Relaxed structures: Pca21 ZrO2(100) on Fm-3m Rb2PtCl6(100)

2 cells of ZrO2(100) on 1 of Rb2PtCl6(100), with [01-1] along [011]; the film is strained by −2.9% and −3.3% in the plane and +2.5% along its normal. The learned potential PET-MAD placed the film on the substrate, for up to three pairs of terminations. DFT then relaxed up to 6 Å on each side of the interface, with the rest of the substrate held and the rest of the film rigid, and the same atoms of each slab alone.

The interface (24 Cl, 56 O, 4 Pt, 8 Rb and 28 Zr atoms), relaxed in r2SCAN+rVV10:
120
Lattice="6.9548 0 0 0 6.9548 0 0 0 53.76" pbc="T T F"
Cl 3.47 3.472 6.959
Rb 3.469 6.95 7.277
Cl 1.82 1.824 9.346
Cl 5.141 1.831 9.335
Pt 3.479 3.473 9.315
Cl 1.814 5.113 9.34
Cl 5.136 5.121 9.336
Cl 3.482 3.474 11.645
Rb 0.003 3.474 11.798
Rb 3.479 6.95 11.856
Cl 0 6.952 11.971
Pt 0 0 14.307
Cl 1.65 1.65 14.307
Cl 5.305 1.65 14.307
Cl 1.65 5.305 14.307
Cl 5.305 5.305 14.307
Cl 0 0 16.64
Rb 3.477 0 16.766
Rb 0 3.477 16.766
Cl 3.477 3.477 16.892
Cl 1.828 1.828 19.225
Cl 5.127 1.828 19.225
Pt 3.477 3.477 19.225
Cl 1.828 5.127 19.225
Cl 5.127 5.127 19.225
Cl 3.486 3.481 21.557
Rb 6.942 3.474 21.682
Rb 3.488 6.942 21.713
Cl 6.89 6.918 21.866
Cl 1.696 1.632 24.016
Cl 1.689 5.339 24.096
Pt 0.017 0.015 24.175
Cl 5.314 1.656 24.178
Cl 5.317 5.329 24.264
Rb 0.254 3.426 26.157
Cl 0.163 0.102 26.549
O 2.342 2.788 28.328
O 2.899 6.27 28.475
O 5.193 1.61 28.743
O 0.11 4.821 28.667
Zr 3.17 1.15 29.146
Zr 2.294 4.537 29.332
Zr 6.161 6.657 29.367
Zr 6.121 3.272 29.731
O 0.647 0.785 29.95
O 4.256 4.084 29.944
O 4.647 0.063 30.717
O 1.052 3.48 30.757
O 6.236 5.186 30.999
O 2.796 1.668 31.054
O 2.437 5.565 31.28
O 5.935 2.371 31.544
Zr 4.385 5.119 31.932
Zr 0.996 1.638 31.978
Zr 4.33 1.457 32.388
Zr 0.828 4.926 32.382
O 0.213 6.949 32.82
O 3.677 3.476 32.855
O 4.216 6.569 33.42
O 0.764 3.096 33.453
O 2.514 1.386 33.638
O 5.99 4.872 33.644
O 5.415 1.711 34.191
O 1.938 5.188 34.191
Zr 2.595 3.208 34.7
Zr 6.073 6.686 34.7
Zr 6.209 3.346 35.054
Zr 2.732 6.823 35.054
O 0.751 0.526 35.564
O 4.228 4.003 35.564
O 1.078 3.432 36.145
O 4.555 6.91 36.145
O 2.818 1.696 36.311
O 6.295 5.173 36.311
O 5.967 2.267 36.893
O 2.49 5.744 36.893
Zr 0.993 1.606 37.401
Zr 4.47 5.084 37.401
Zr 4.335 1.47 37.756
Zr 0.857 4.948 37.756
O 3.678 3.449 38.266
O 0.2 6.927 38.266
O 0.773 3.119 38.847
O 4.25 6.597 38.847
O 2.51 1.379 39.011
O 5.988 4.857 39.011
O 5.415 1.711 39.594
O 1.938 5.188 39.594
Zr 2.595 3.208 40.103
Zr 6.073 6.686 40.103
Zr 6.209 3.346 40.456
Zr 2.732 6.823 40.456
O 0.751 0.526 40.966
O 4.228 4.003 40.966
O 1.075 3.439 41.505
O 4.552 6.916 41.505
O 2.805 1.691 41.772
O 6.283 5.169 41.772
O 5.984 2.213 42.263
O 2.507 5.69 42.263
Zr 0.972 1.618 42.821
Zr 4.449 5.095 42.821
Zr 4.344 1.496 43.151
Zr 0.867 4.973 43.151
O 3.83 3.429 43.742
O 0.353 6.907 43.742
O 0.804 3.179 44.138
O 4.281 6.656 44.138
O 2.55 1.45 44.618
O 6.028 4.928 44.618
O 5.654 1.662 44.929
O 2.176 5.139 44.929
Zr 2.565 3.292 45.61
Zr 6.043 6.77 45.61
Zr 6.156 3.323 45.827
Zr 2.678 6.8 45.827
O 4.288 3.452 46.601
O 0.811 6.929 46.601
O 0.922 3.25 46.798
O 4.4 6.728 46.798

The strained slab of Pca21 ZrO2(100) alone (56 O and 28 Zr atoms), relaxed in r2SCAN+rVV10:
84
Lattice="6.9548 0 0 0 6.9548 0 0 0 32" pbc="T T F"
O 2.399 2.747 6.781
O 2.873 6.257 6.865
O 0.077 4.906 7.072
O 5.232 1.527 7.166
Zr 3.169 1.106 7.609
Zr 2.29 4.51 7.716
Zr 6.179 6.649 7.893
Zr 6.111 3.285 8.09
O 4.274 4.106 8.338
O 0.732 0.744 8.385
O 1.025 3.481 9.131
O 4.608 0.044 9.179
O 2.813 1.717 9.5
O 6.23 5.174 9.452
O 2.438 5.531 9.69
O 5.93 2.342 9.907
Zr 0.998 1.645 10.385
Zr 4.376 5.109 10.365
Zr 4.34 1.456 10.823
Zr 0.835 4.925 10.804
O 0.222 6.95 11.237
O 3.695 3.471 11.297
O 0.768 3.098 11.862
O 4.221 6.561 11.853
O 2.518 1.384 12.069
O 6.001 4.872 12.079
O 5.422 1.707 12.619
O 1.945 5.185 12.619
Zr 2.602 3.205 13.128
Zr 6.08 6.682 13.128
Zr 6.216 3.342 13.481
Zr 2.739 6.82 13.481
O 0.758 0.522 13.991
O 4.235 4 13.991
O 1.085 3.429 14.572
O 4.562 6.906 14.572
O 2.825 1.692 14.738
O 6.303 5.169 14.738
O 5.974 2.263 15.32
O 2.497 5.741 15.32
Zr 1 1.603 15.829
Zr 4.477 5.08 15.829
Zr 4.342 1.467 16.184
Zr 0.865 4.944 16.184
O 3.685 3.446 16.694
O 0.207 6.923 16.694
O 0.78 3.116 17.275
O 4.258 6.593 17.275
O 2.518 1.376 17.438
O 5.995 4.853 17.438
O 5.422 1.707 18.021
O 1.945 5.185 18.021
Zr 2.602 3.205 18.53
Zr 6.08 6.682 18.53
Zr 6.216 3.342 18.884
Zr 2.739 6.82 18.884
O 0.758 0.522 19.394
O 4.235 4 19.394
O 1.082 3.435 19.933
O 4.559 6.912 19.933
O 2.812 1.688 20.2
O 6.29 5.165 20.2
O 5.992 2.209 20.69
O 2.514 5.687 20.69
Zr 0.979 1.614 21.249
Zr 4.456 5.092 21.249
Zr 4.351 1.493 21.578
Zr 0.874 4.97 21.578
O 3.837 3.426 22.169
O 0.36 6.903 22.169
O 0.811 3.175 22.566
O 4.288 6.653 22.566
O 2.558 1.447 23.045
O 6.035 4.924 23.045
O 5.661 1.658 23.357
O 2.183 5.136 23.357
Zr 2.572 3.289 24.038
Zr 6.05 6.766 24.038
Zr 6.163 3.319 24.254
Zr 2.685 6.796 24.254
O 4.295 3.448 25.029
O 0.818 6.926 25.029
O 0.929 3.247 25.225
O 4.407 6.724 25.225
